Relaxed point defects in BC18OF15 (P-1)

Each is one defect in a periodic cell, named by the atoms that it adds and removes. Nearby atoms may have rearranged, and its site needn't be the most stable one. Unless it was free, the lattice is the bulk crystal's, which may come from another functional.

One interstitial O atom (B4C72F60O5, charge -1, atomic moments summing to 0.7 μB), loosely relaxed in r2SCAN+rVV10:
141
Lattice="-6.2894 -8.403 0.0253 -6.4402 8.2975 0.1562 -3.0495 1.7008 -15.154" pbc="T T T"
F -5.031 0.734 -15.124
F -5.257 3.449 -14.472
F -11.523 3.346 -14.338
F -9.326 -3.562 -14.094
F -11.647 -2.103 -14.074
C -7.347 2.551 -13.892
F -11.619 6.144 -13.916
C -13.632 2.481 -13.785
F -9.274 4.736 -13.817
C -6.098 3.028 -13.528
F -3.028 1.815 -13.442
C -12.385 2.949 -13.403
C -9.456 -2.506 -13.278
C -10.638 -1.778 -13.256
F -9.441 1.725 -13.322
C -10.648 6.519 -13.072
C -9.458 5.806 -13.03
C -8.221 2.126 -12.909
C -14.543 2.101 -12.82
F -5.526 0.031 -12.504
F -7.287 -2.888 -12.413
C -8.414 -2.16 -12.435
C -10.768 -0.701 -12.393
C -4.372 -0.653 -12.438
F -11.909 0.008 -12.403
C -5.745 3.082 -12.188
C -8.443 6.222 -12.189
C -12.068 3.021 -12.053
F -7.296 5.528 -12.116
F -4.547 3.589 -11.825
F -10.868 3.499 -11.664
C -8.556 -1.089 -11.575
C -9.72 -0.33 -11.555
C -14.267 2.157 -11.456
C -7.914 2.151 -11.546
C -9.788 8.088 -11.451
C -8.619 7.34 -11.398
C -6.647 2.652 -11.231
C -12.999 2.627 -11.109
O -3.516 0.867 -10.806
F -7.568 -0.797 -10.711
O -9.847 0.696 -10.682
B -8.884 -6.541 -10.546
F -7.655 7.695 -10.529
B -8.926 1.69 -10.445
F -8.637 -3.67 -10.017
F -6.247 2.733 -9.949
F -8.867 4.539 -9.908
F -12.638 2.702 -9.816
F -5.312 -0.457 -9.485
F -5.507 5.697 -9.422
C -9.059 -5.847 -9.167
F -11.916 0.01 -9.175
F -5.369 -3.143 -9.088
C -8.989 -4.47 -8.984
C -9.017 2.325 -9.025
C -9.011 3.717 -8.844
C -5.771 -0.945 -8.32
C -5.91 6.261 -8.273
C -5.801 -2.313 -8.121
C -12.263 -0.761 -8.137
F -3.139 0.474 -8.113
C -3.139 1.822 -8.067
F -9.123 0.218 -7.971
C -9.117 1.563 -7.883
C -9.312 -3.85 -7.791
F -9.282 -2.51 -7.685
F -6.118 1.224 -7.596
C -9.207 4.312 -7.593
F -9.345 5.657 -7.534
C -6.205 -0.1 -7.314
F -6.191 4.129 -7.293
C -6.256 5.469 -7.188
C -6.263 -2.81 -6.917
C -12.68 -0.192 -6.948
F -12.805 1.149 -6.928
C -3.482 2.402 -6.861
C -9.714 -4.621 -6.708
F -6.285 -4.142 -6.688
C -9.104 2.05 -6.452
C -9.277 3.551 -6.47
C -6.73 -0.532 -6.101
C -6.726 -1.916 -5.959
C -6.653 6.073 -6.005
F -10.318 1.572 -5.843
F -3.881 1.644 -5.84
C -6.712 7.455 -5.848
O -8.037 1.679 -5.73
F -10.068 -4.032 -5.561
F -3.155 -1.137 -5.277
F -9.869 -0.909 -5.325
F -9.566 4.138 -5.304
B -7.328 0.554 -5.016
F -6.963 5.259 -4.976
F -7.217 -2.516 -4.846
F -8.11 -5.926 -4.629
B -6.946 8.156 -4.472
O -6.166 1.255 -4.405
O -12.36 0.785 -4.22
C -9.408 -0.804 -4.055
C -2.835 -1.06 -3.973
C -8.184 -0.19 -3.814
C -7.224 -5.653 -3.659
C -1.584 -0.573 -3.588
C -6.104 -6.462 -3.539
F -4.969 -1.972 -3.476
C -6.239 2.207 -3.476
F -8.626 2.629 -3.5
F -11.368 -1.978 -3.37
C -3.794 -1.474 -3.063
C -10.181 -1.394 -3.07
F -8.539 -3.828 -2.953
F -3.943 1.805 -3.011
C -7.39 2.885 -3.043
C -7.437 -4.576 -2.82
C -5.064 2.518 -2.763
C -7.725 -0.33 -2.503
C -11.585 2.181 -2.439
F -10.496 1.423 -2.305
C -1.339 -0.544 -2.213
F -6.475 0.035 -2.109
C -7.337 3.843 -2.046
C -6.489 -4.267 -1.858
C -5.333 -5.029 -1.757
C -9.728 -1.407 -1.764
C -3.51 -1.407 -1.708
C -5.022 3.443 -1.734
F -8.476 4.479 -1.706
F -6.572 8.135 -1.587
C -8.483 -0.889 -1.487
C -6.168 4.142 -1.388
C -2.274 -0.949 -1.282
F -6.695 -3.233 -1.027
F -3.888 3.61 -1.025
F -4.411 -4.732 -0.826
F -10.455 -1.948 -0.779
F -4.393 -1.845 -0.808
F -6.185 5.069 -0.409
F -8.009 -0.951 -0.224
F -4.66 0.849 -0.029
F -10.909 0.728 0.075

One interstitial F atom (B4C72F61O4, charge +1), loosely relaxed in r2SCAN+rVV10:
141
Lattice="-6.2894 -8.403 0.0253 -6.4402 8.2975 0.1562 -3.0495 1.7008 -15.154" pbc="T T T"
F -4.857 0.718 -15.11
F -11.279 0.741 -14.987
F -14.166 2.506 -14.848
F -5.047 3.418 -14.348
F -11.701 3.491 -14.33
F -9.54 4.86 -14.184
F -11.538 -2.033 -14.118
F -9.203 -3.465 -14.047
C -7.178 2.567 -13.86
F -11.826 6.37 -13.925
C -13.729 2.56 -13.587
F -9.333 1.832 -13.381
C -5.935 3.016 -13.44
C -10.57 -1.695 -13.257
C -12.462 3.053 -13.325
C -9.598 5.855 -13.313
C -9.386 -2.424 -13.228
F -3.009 1.713 -13.121
C -10.77 6.602 -13.145
C -8.118 2.196 -12.918
F -7.377 5.38 -12.705
F -11.872 0.101 -12.468
C -14.538 2.092 -12.548
C -8.465 6.131 -12.544
C -10.736 -0.605 -12.417
F -7.265 -2.8 -12.258
C -8.386 -2.071 -12.334
C -4.35 -0.706 -12.348
F -5.436 0.048 -12.216
C -5.644 3.092 -12.085
C -12.028 3.09 -12.013
F -10.831 3.637 -11.716
F -4.457 3.575 -11.679
C -9.717 -0.209 -11.551
C -8.471 7.12 -11.596
C -8.562 -0.986 -11.499
C -7.868 2.238 -11.544
C -9.643 7.913 -11.379
C -14.129 2.069 -11.223
C -6.604 2.697 -11.166
C -12.86 2.61 -10.999
F -7.363 7.266 -10.881
O -3.314 0.627 -10.736
O -9.873 0.851 -10.73
F -7.616 -0.681 -10.598
B -8.95 1.848 -10.494
B -8.485 -6.905 -10.113
F -8.639 -3.837 -10.094
F -8.84 4.734 -10.04
F -6.274 2.756 -9.864
F -12.387 2.719 -9.748
F -5.631 -2.706 -9.508
F -5.679 5.376 -9.353
F -5.562 0.008 -9.285
F -11.66 -0.359 -9.192
F -14.057 0.588 -9.217
C -9.148 2.566 -9.12
C -9.146 -5.896 -9.021
C -9.092 -4.513 -9.017
C -9.156 3.95 -8.984
C -5.972 -2.121 -8.354
C -5.934 -0.738 -8.241
C -6.019 6.021 -8.233
C -12.159 -1.004 -8.143
F -9.364 -2.384 -7.997
F -9.399 0.504 -7.966
C -9.461 1.85 -7.965
C -9.439 -3.724 -7.914
C -3.298 1.946 -7.852
C -9.504 4.599 -7.808
F -3.372 0.61 -7.711
F -9.526 5.943 -7.749
F -6.372 -4.23 -7.349
C -6.343 -2.889 -7.258
F -6.554 3.982 -7.146
C -6.474 5.323 -7.125
C -12.495 -0.334 -6.969
C -6.263 -0.144 -7.032
F -12.384 1 -6.985
F -6.265 1.201 -7.004
C -9.812 2.457 -6.769
C -9.862 -4.327 -6.743
C -3.657 2.693 -6.734
C -9.84 3.842 -6.692
C -6.663 -2.251 -6.067
C -6.789 6.03 -5.969
C -6.611 -0.87 -5.893
C -6.655 7.412 -5.846
F -10.212 -3.613 -5.665
F -10.146 1.719 -5.708
F -4.083 2.093 -5.624
F -10.202 4.438 -5.549
F -3.134 -1.04 -5.24
F -9.494 -1.087 -5.123
F -7.009 -3.048 -5.035
F -7.2 5.293 -4.919
F -8.1 -6.041 -4.466
B -6.811 -0.175 -4.509
B -6.869 8.154 -4.486
O -5.906 0.836 -4.253
F -8.216 2.289 -4.267
O -12.257 0.767 -4.226
C -2.772 -1.012 -3.944
C -9.142 -1.067 -3.825
C -7.158 -5.741 -3.558
C -1.503 -0.548 -3.582
C -5.987 -6.494 -3.533
C -7.876 -0.602 -3.457
F -4.899 -1.924 -3.407
C -6.063 1.873 -3.408
C -7.25 2.607 -3.395
F -11.27 -1.983 -3.295
C -3.699 -1.449 -3.014
C -10.075 -1.5 -2.898
C -7.353 -4.68 -2.695
F -8.489 -3.972 -2.749
F -3.86 1.623 -2.582
C -5.02 2.29 -2.576
F -8.571 4.367 -2.562
C -11.419 2.19 -2.494
C -7.427 3.674 -2.541
F -10.274 1.496 -2.441
C -1.227 -0.544 -2.213
C -7.612 -0.582 -2.087
C -5.161 -5.039 -1.786
C -6.354 -4.324 -1.802
C -3.377 -1.428 -1.664
C -5.188 3.36 -1.712
C -6.396 4.055 -1.691
F -12.744 -0.267 -1.582
F -6.403 -0.191 -1.633
C -9.768 -1.456 -1.545
C -2.133 -0.971 -1.26
C -8.53 -0.987 -1.138
F -6.538 -3.29 -0.972
F -4.198 -4.71 -0.917
F -4.211 3.71 -0.867
F -6.572 5.094 -0.864
F -4.244 -1.871 -0.753
F -10.641 -1.875 -0.629
F -4.419 0.849 -0.016

One interstitial F atom (B4C72F61O4, charge -1), loosely relaxed in r2SCAN+rVV10:
141
Lattice="-6.2894 -8.403 0.0253 -6.4402 8.2975 0.1562 -3.0495 1.7008 -15.154" pbc="T T T"
F -4.845 0.751 -15.094
F -11.216 0.723 -14.976
F -14.175 2.559 -14.849
F -11.682 3.482 -14.333
F -5.059 3.468 -14.277
F -11.53 -2.002 -14.174
F -9.443 4.877 -14.171
F -9.191 -3.423 -14.11
F -11.734 6.412 -13.897
C -7.182 2.585 -13.82
C -13.72 2.585 -13.577
F -9.335 1.821 -13.388
C -5.951 3.043 -13.381
C -9.385 -2.396 -13.269
C -10.573 -1.68 -13.289
C -12.449 3.057 -13.317
C -9.51 5.884 -13.275
F -3.032 1.847 -13.076
C -10.664 6.633 -13.107
C -8.134 2.196 -12.901
F -7.301 5.425 -12.595
F -11.901 0.089 -12.487
C -14.518 2.148 -12.53
C -8.419 6.172 -12.487
C -8.391 -2.051 -12.368
C -10.759 -0.607 -12.428
F -7.262 -2.765 -12.3
C -4.26 -0.659 -12.312
F -5.385 0.083 -12.219
C -12.005 3.099 -12.006
C -5.679 3.105 -12.022
F -10.778 3.605 -11.727
C -9.748 -0.22 -11.553
F -4.514 3.61 -11.592
C -8.587 -0.982 -11.514
C -7.907 2.226 -11.524
C -8.457 7.173 -11.533
C -9.601 7.961 -11.336
C -14.102 2.115 -11.204
C -6.649 2.685 -11.127
C -12.825 2.629 -10.993
F -7.347 7.295 -10.785
O -9.911 0.83 -10.709
F -7.646 -0.685 -10.603
O -3.288 0.665 -10.627
B -9.002 1.836 -10.485
B -8.491 -6.849 -10.103
F -8.615 -3.76 -10.132
F -8.874 4.727 -10.041
F -6.342 2.728 -9.818
F -12.319 2.716 -9.739
F -5.674 -2.708 -9.503
F -5.752 5.338 -9.357
F -5.616 0.007 -9.282
F -11.653 -0.41 -9.178
F -14.016 0.713 -9.153
C -9.202 2.568 -9.113
C -9.149 -5.799 -9.024
C -9.078 -4.418 -9.036
C -9.201 3.954 -8.986
C -6.002 -2.123 -8.347
C -5.967 -0.74 -8.235
C -6.071 5.986 -8.232
C -12.175 -1.045 -8.134
C -9.419 -3.611 -7.957
F -9.33 -2.263 -8.049
C -9.506 1.861 -7.952
F -9.444 0.515 -7.938
C -3.327 2.068 -7.852
C -9.541 4.613 -7.815
F -9.551 5.958 -7.757
F -3.422 0.727 -7.685
F -6.374 -4.235 -7.335
C -6.355 -2.893 -7.246
F -6.651 3.945 -7.163
C -6.544 5.288 -7.13
C -12.495 -0.385 -6.96
C -6.28 -0.152 -7.023
F -12.351 0.949 -6.955
F -6.295 1.194 -6.986
C -9.863 -4.204 -6.79
C -9.842 2.48 -6.761
C -3.69 2.821 -6.751
C -9.868 3.864 -6.694
C -6.659 -2.263 -6.052
C -6.846 5.985 -5.976
C -6.61 -0.882 -5.881
C -6.68 7.363 -5.843
F -10.212 -3.469 -5.715
F -10.16 1.756 -5.681
F -4.15 2.256 -5.621
F -10.216 4.467 -5.547
F -3.152 -1.081 -5.208
F -9.486 -1.027 -5.094
F -6.982 -3.058 -5.006
F -7.271 5.251 -4.918
F -8.108 -6.111 -4.497
B -6.784 -0.18 -4.5
B -6.875 8.106 -4.489
O -5.871 0.821 -4.261
F -8.19 2.269 -4.259
O -12.254 0.713 -4.234
C -2.777 -1.045 -3.916
C -9.119 -1.043 -3.8
C -5.994 -6.535 -3.552
C -7.167 -5.792 -3.592
C -1.503 -0.586 -3.571
F -4.898 -1.958 -3.356
C -7.848 -0.593 -3.439
C -6.03 1.862 -3.409
C -7.212 2.592 -3.396
F -11.241 -1.972 -3.264
C -3.696 -1.473 -2.975
C -10.044 -1.489 -2.872
F -8.512 -4.011 -2.826
C -7.371 -4.715 -2.75
F -3.823 1.618 -2.587
C -4.991 2.283 -2.584
F -8.537 4.352 -2.567
F -10.28 1.483 -2.452
C -11.431 2.17 -2.52
C -7.383 3.668 -2.547
C -1.222 -0.566 -2.204
C -7.571 -0.585 -2.073
C -6.372 -4.337 -1.867
C -5.177 -5.042 -1.834
C -5.153 3.365 -1.732
C -6.354 4.062 -1.712
C -3.371 -1.435 -1.627
F -12.734 -0.288 -1.586
F -6.353 -0.215 -1.625
C -9.727 -1.453 -1.521
C -2.124 -0.971 -1.238
F -6.56 -3.28 -1.063
C -8.484 -0.99 -1.121
F -4.211 -4.687 -0.977
F -4.159 3.719 -0.904
F -6.529 5.111 -0.897
F -4.237 -1.86 -0.707
F -10.596 -1.871 -0.604
F -4.4 0.874 0.015

B in place of one C atom (B5C71F60O4, charge +1), loosely relaxed in r2SCAN+rVV10:
140
Lattice="-6.2894 -8.403 0.0253 -6.4402 8.2975 0.1562 -3.0495 1.7008 -15.154" pbc="T T T"
F -4.918 0.749 -15.077
F -11.259 0.701 -14.994
F -11.497 3.454 -14.287
F -5.102 3.469 -14.328
F -9.162 -3.471 -14.061
F -11.537 -2.094 -14.07
F -9.266 4.862 -14.051
F -11.63 6.257 -14.044
C -13.596 2.538 -13.783
C -7.228 2.608 -13.823
F -2.977 1.8 -13.468
C -12.363 3.023 -13.374
C -5.983 3.061 -13.417
F -9.359 1.824 -13.325
C -9.348 -2.429 -13.242
C -10.554 -1.737 -13.234
C -9.445 5.893 -13.215
C -10.646 6.593 -13.2
C -8.149 2.209 -12.872
C -14.506 2.105 -12.838
C -4.373 -0.637 -12.485
F -5.528 0.044 -12.492
C -8.328 -2.046 -12.382
C -10.727 -0.659 -12.377
F -11.887 0.011 -12.39
F -7.185 -2.744 -12.339
F -7.289 5.542 -12.308
C -8.425 6.251 -12.348
C -5.68 3.106 -12.064
C -12.057 3.074 -12.02
F -4.475 3.574 -11.667
F -10.874 3.579 -11.62
C -8.514 -0.975 -11.53
C -9.695 -0.241 -11.534
C -14.242 2.135 -11.466
C -7.891 2.237 -11.5
C -8.604 7.316 -11.488
C -9.779 8.056 -11.486
C -12.99 2.637 -11.098
C -6.623 2.701 -11.136
O -3.482 0.807 -10.784
O -9.862 0.801 -10.688
B -8.867 -6.587 -10.58
F -7.554 -0.658 -10.644
F -7.641 7.621 -10.6
B -8.964 1.819 -10.449
F -8.654 -3.712 -10.098
F -8.773 4.701 -9.956
F -12.659 2.707 -9.793
F -6.273 2.76 -9.835
F -5.646 -2.775 -9.503
F -5.599 5.596 -9.388
F -5.5 -0.057 -9.279
C -9.07 -5.826 -9.207
F -11.946 -0.076 -9.195
C -9.02 -4.466 -9.062
C -9.179 2.53 -9.074
C -9.136 3.914 -8.92
C -5.968 -2.178 -8.351
C -6.009 6.198 -8.261
C -5.897 -0.797 -8.238
C -12.31 -0.821 -8.148
F -3.073 0.574 -8.052
C -3.116 1.892 -8.044
F -9.537 0.463 -7.949
C -9.544 1.812 -7.935
B -9.405 -3.703 -7.738
F -9.414 -2.388 -7.69
C -9.481 4.558 -7.742
F -9.461 5.903 -7.667
F -6.473 -4.272 -7.354
C -6.367 -2.927 -7.253
F -6.347 4.088 -7.24
C -6.374 5.434 -7.161
C -12.675 -0.227 -6.951
C -6.22 -0.193 -7.034
F -6.184 1.156 -7.018
F -12.731 1.123 -6.942
C -3.474 2.439 -6.77
C -9.891 2.416 -6.739
C -9.864 3.801 -6.642
C -9.792 -4.62 -6.549
C -6.675 -2.289 -6.062
C -6.73 6.066 -5.98
C -6.595 -0.909 -5.897
F -3.783 1.565 -5.821
C -6.72 7.451 -5.832
F -10.269 1.679 -5.69
F -10.219 4.398 -5.498
F -10.163 -4.137 -5.363
F -3.142 -1.131 -5.211
F -9.479 -1.184 -5.128
F -7.06 -3.08 -5.038
F -7.064 5.271 -4.944
B -6.804 -0.202 -4.517
F -8.168 -6.059 -4.358
B -6.918 8.155 -4.449
O -5.909 0.818 -4.289
F -8.21 2.286 -4.33
O -12.308 0.772 -4.204
C -2.793 -1.067 -3.91
C -9.133 -1.113 -3.827
C -6.015 -6.491 -3.503
C -7.194 -5.751 -3.482
C -7.871 -0.631 -3.466
C -1.534 -0.578 -3.548
F -4.921 -1.98 -3.375
C -6.075 1.858 -3.436
C -7.254 2.599 -3.44
F -11.268 -2.011 -3.294
C -3.727 -1.491 -2.981
C -10.071 -1.529 -2.899
C -7.367 -4.689 -2.62
F -8.506 -3.985 -2.642
F -3.893 1.577 -2.57
C -5.046 2.261 -2.585
C -7.441 3.667 -2.586
F -8.58 4.371 -2.627
F -10.255 1.533 -2.52
C -11.41 2.21 -2.51
C -1.266 -0.548 -2.178
C -7.607 -0.602 -2.095
C -5.131 -5.024 -1.792
C -6.335 -4.325 -1.762
C -5.219 3.333 -1.723
C -6.421 4.034 -1.719
C -3.415 -1.44 -1.63
F -6.4 -0.204 -1.645
C -9.761 -1.481 -1.547
F -12.79 -0.249 -1.549
C -2.176 -0.968 -1.227
C -8.519 -1.016 -1.144
F -4.142 -4.684 -0.956
F -6.509 -3.295 -0.927
F -4.24 3.677 -0.876
F -6.603 5.073 -0.894
F -4.283 -1.863 -0.713
F -10.634 -1.902 -0.633
F -4.482 0.887 0.026
F -10.849 0.824 0.067

B in place of one O atom (B5C72F60O3, charge +1), loosely relaxed in r2SCAN+rVV10:
140
Lattice="-6.2894 -8.403 0.0253 -6.4402 8.2975 0.1562 -3.0495 1.7008 -15.154" pbc="T T T"
F -4.84 0.691 -15.099
F -11.235 0.641 -15.009
F -5.178 3.351 -14.41
F -9.313 -3.613 -14.265
F -11.66 -2.231 -14.262
F -11.471 3.368 -14.212
F -9.321 4.882 -14.007
F -11.694 6.27 -13.965
C -7.298 2.578 -13.799
C -13.585 2.478 -13.711
C -9.502 -2.631 -13.398
C -10.713 -1.931 -13.376
F -2.988 1.805 -13.4
C -6.033 3.038 -13.447
C -12.345 2.944 -13.303
C -9.497 5.913 -13.168
F -9.412 1.826 -13.147
C -10.698 6.61 -13.136
C -14.511 2.086 -12.759
C -8.189 2.279 -12.793
F -7.338 -3.023 -12.532
C -8.475 -2.334 -12.509
F -12.016 -0.216 -12.46
C -10.889 -0.927 -12.447
C -4.414 -0.619 -12.42
F -5.573 0.066 -12.42
F -7.321 5.583 -12.303
C -8.472 6.279 -12.313
C -5.684 3.189 -12.108
C -12.056 3.01 -11.946
F -4.458 3.648 -11.792
C -8.678 -1.34 -11.584
C -9.872 -0.597 -11.532
F -10.873 3.53 -11.535
C -14.262 2.129 -11.386
C -7.904 2.456 -11.43
C -8.64 7.338 -11.443
C -9.816 8.078 -11.427
C -6.61 2.917 -11.122
C -13.002 2.611 -11.017
B -9.681 0.661 -10.817
F -7.708 -1.043 -10.712
O -3.522 0.824 -10.732
F -7.661 7.642 -10.571
B -8.902 -6.571 -10.483
B -8.908 2.049 -10.336
F -8.644 -3.696 -10.013
F -6.234 3.077 -9.851
F -12.665 2.712 -9.716
F -8.613 4.873 -9.722
F -5.638 -2.725 -9.54
F -11.822 -2.65 -9.457
F -5.763 0.004 -9.368
F -11.893 0.058 -9.232
C -9.104 -5.847 -9.119
C -9.023 -4.466 -8.964
C -9.093 2.673 -8.961
C -9.028 4.055 -8.739
C -5.98 -2.138 -8.383
C -6.027 -0.753 -8.292
C -5.929 6.309 -8.328
C -12.243 -0.713 -8.178
F -3.255 0.51 -8.014
F -9.542 0.553 -8.014
C -3.202 1.857 -7.999
C -9.52 1.897 -7.878
C -9.345 -3.803 -7.793
F -9.304 -2.458 -7.731
C -9.433 4.64 -7.555
F -9.435 5.972 -7.416
F -6.242 -4.254 -7.347
C -6.277 -2.909 -7.267
F -6.293 4.178 -7.349
C -6.303 5.52 -7.249
C -6.332 -0.166 -7.075
F -6.387 1.183 -7.057
C -12.617 -0.139 -6.976
F -12.661 1.208 -6.939
C -3.516 2.471 -6.8
C -9.736 -4.548 -6.686
C -9.883 2.434 -6.663
C -9.848 3.818 -6.508
C -6.602 -2.281 -6.076
C -6.677 6.132 -6.062
C -6.612 -0.897 -5.921
C -6.677 7.511 -5.878
F -10.277 1.658 -5.659
F -3.911 1.752 -5.747
F -10.078 -3.939 -5.548
F -10.23 4.358 -5.355
F -3.138 -1.047 -5.215
F -9.497 -1.129 -5.143
F -6.894 -3.081 -5.029
F -7.036 5.316 -5.049
B -6.809 -0.195 -4.536
B -6.887 8.184 -4.477
F -8.135 -6.041 -4.369
F -8.192 2.321 -4.383
O -5.916 0.823 -4.314
O -12.276 0.79 -4.216
C -2.768 -1.024 -3.921
C -9.138 -1.095 -3.844
C -1.497 -0.561 -3.571
C -5.987 -6.475 -3.509
C -7.161 -5.731 -3.497
C -7.874 -0.625 -3.479
C -6.077 1.861 -3.455
C -7.241 2.618 -3.478
F -4.896 -1.934 -3.38
F -11.265 -2.009 -3.313
C -3.694 -1.463 -2.991
C -10.069 -1.531 -2.916
F -8.474 -3.961 -2.657
F -8.565 4.394 -2.674
C -7.331 -4.661 -2.639
C -5.063 2.245 -2.582
C -7.428 3.683 -2.618
F -10.235 1.533 -2.508
F -3.915 1.551 -2.538
C -11.388 2.218 -2.513
C -1.213 -0.563 -2.203
C -7.599 -0.618 -2.111
C -5.108 -5.008 -1.803
C -6.302 -4.299 -1.786
F -6.388 -0.23 -1.659
C -5.241 3.311 -1.712
C -6.429 4.03 -1.723
C -9.751 -1.506 -1.565
C -3.364 -1.446 -1.644
F -12.729 -0.284 -1.577
C -8.507 -1.047 -1.163
C -2.117 -0.993 -1.249
F -4.127 -4.687 -0.944
F -6.479 -3.276 -0.929
F -6.618 5.055 -0.878
F -4.273 3.625 -0.836
F -4.225 -1.883 -0.723
F -10.615 -1.946 -0.65
F -10.838 0.758 0.14
F -4.581 0.761 0.071

B in place of one O atom (B5C72F60O3, charge -1), loosely relaxed in r2SCAN+rVV10:
140
Lattice="-6.2894 -8.403 0.0253 -6.4402 8.2975 0.1562 -3.0495 1.7008 -15.154" pbc="T T T"
F -4.824 0.69 -15.087
F -11.227 0.665 -15.012
F -7.607 2.548 -15.043
F -9.326 -3.597 -14.415
F -11.681 -2.191 -14.263
F -5.125 3.355 -14.325
F -11.489 3.428 -14.23
F -9.267 4.894 -14.046
F -11.621 6.286 -14.027
C -13.551 2.441 -13.718
C -7.282 2.605 -13.73
C -9.496 -2.648 -13.483
C -10.699 -1.954 -13.375
F -2.941 1.723 -13.421
C -6.018 3.034 -13.371
C -12.337 2.965 -13.309
F -9.414 1.886 -13.217
C -9.446 5.908 -13.186
C -10.644 6.608 -13.165
C -14.472 2.033 -12.776
F -7.3 -3.045 -12.733
C -8.199 2.278 -12.749
C -8.449 -2.355 -12.632
F -5.526 0.056 -12.455
C -10.82 -0.975 -12.405
C -4.377 -0.633 -12.438
F -11.965 -0.266 -12.382
F -7.291 5.552 -12.282
C -8.433 6.25 -12.307
C -12.053 3.087 -11.957
C -5.702 3.128 -12.025
C -8.614 -1.392 -11.662
F -4.463 3.557 -11.658
F -10.953 3.751 -11.574
C -9.787 -0.641 -11.518
C -14.227 2.104 -11.402
C -7.945 2.359 -11.372
C -8.617 7.3 -11.429
C -9.787 8.048 -11.428
C -6.647 2.798 -11.073
C -12.987 2.64 -11.035
F -7.572 -1.202 -10.837
B -9.647 0.623 -10.705
O -3.488 0.798 -10.734
B -8.87 -6.592 -10.508
F -7.658 7.592 -10.534
B -8.971 1.913 -10.251
F -8.649 -3.711 -10.039
F -6.268 2.902 -9.775
F -8.726 4.842 -9.803
F -12.682 2.778 -9.731
F -5.637 -2.744 -9.516
F -5.695 -0.025 -9.359
F -5.578 5.672 -9.439
F -11.912 -0.017 -9.205
C -9.081 -5.861 -9.14
C -9.025 -4.478 -8.997
C -9.203 2.681 -8.925
C -9.119 4.064 -8.756
C -5.985 -2.147 -8.372
C -6.004 -0.761 -8.29
C -5.966 6.243 -8.295
C -12.266 -0.775 -8.158
F -3.2 0.496 -8.02
C -3.171 1.844 -8.02
C -9.359 -3.813 -7.829
F -9.331 -2.468 -7.766
F -9.704 0.66 -7.756
C -9.615 2.016 -7.764
C -9.447 4.739 -7.592
F -9.409 6.093 -7.544
F -6.315 -4.254 -7.33
C -6.313 -2.91 -7.259
F -6.314 4.12 -7.289
C -6.336 5.461 -7.208
C -6.308 -0.161 -7.079
F -6.321 1.186 -7.054
C -12.631 -0.194 -6.958
F -12.674 1.153 -6.921
C -3.499 2.464 -6.829
C -9.738 -4.557 -6.72
C -9.942 2.637 -6.578
C -9.858 4.017 -6.48
C -6.635 -2.268 -6.077
C -6.701 6.084 -6.027
C -6.616 -0.885 -5.925
C -6.693 7.465 -5.854
F -3.888 1.743 -5.77
F -10.082 -3.945 -5.577
F -10.367 1.921 -5.518
F -10.23 4.632 -5.334
F -3.162 -1.008 -5.192
F -9.493 -1.124 -5.137
F -6.952 -3.058 -5.023
F -7.041 5.281 -4.994
B -6.804 -0.184 -4.545
B -6.89 8.146 -4.466
F -8.12 -6.084 -4.403
O -5.898 0.824 -4.309
F -8.183 2.305 -4.34
O -12.265 0.741 -4.196
C -2.783 -1.013 -3.902
C -9.13 -1.087 -3.841
C -1.504 -0.572 -3.553
C -5.98 -6.507 -3.513
C -7.151 -5.76 -3.528
C -7.866 -0.61 -3.482
C -7.222 2.611 -3.454
C -6.053 1.861 -3.45
F -11.245 -2.027 -3.306
F -4.915 -1.895 -3.343
C -3.703 -1.441 -2.961
C -10.053 -1.532 -2.912
C -7.32 -4.67 -2.698
F -8.464 -3.97 -2.74
F -3.875 1.569 -2.572
C -5.029 2.255 -2.594
C -7.399 3.68 -2.598
F -8.534 4.395 -2.643
F -10.232 1.523 -2.494
C -11.387 2.207 -2.523
C -1.211 -0.574 -2.189
C -7.594 -0.599 -2.112
C -6.296 -4.279 -1.854
C -5.106 -4.993 -1.848
F -6.387 -0.202 -1.662
C -5.193 3.325 -1.728
C -6.386 4.036 -1.725
C -9.734 -1.505 -1.562
C -3.369 -1.425 -1.614
F -12.717 -0.312 -1.572
C -8.496 -1.032 -1.159
C -2.113 -0.987 -1.227
F -4.125 -4.647 -1.002
F -6.472 -3.23 -1.037
F -4.209 3.657 -0.884
F -6.566 5.073 -0.893
F -10.598 -1.953 -0.652
F -4.231 -1.848 -0.693
F -10.796 0.71 0.123
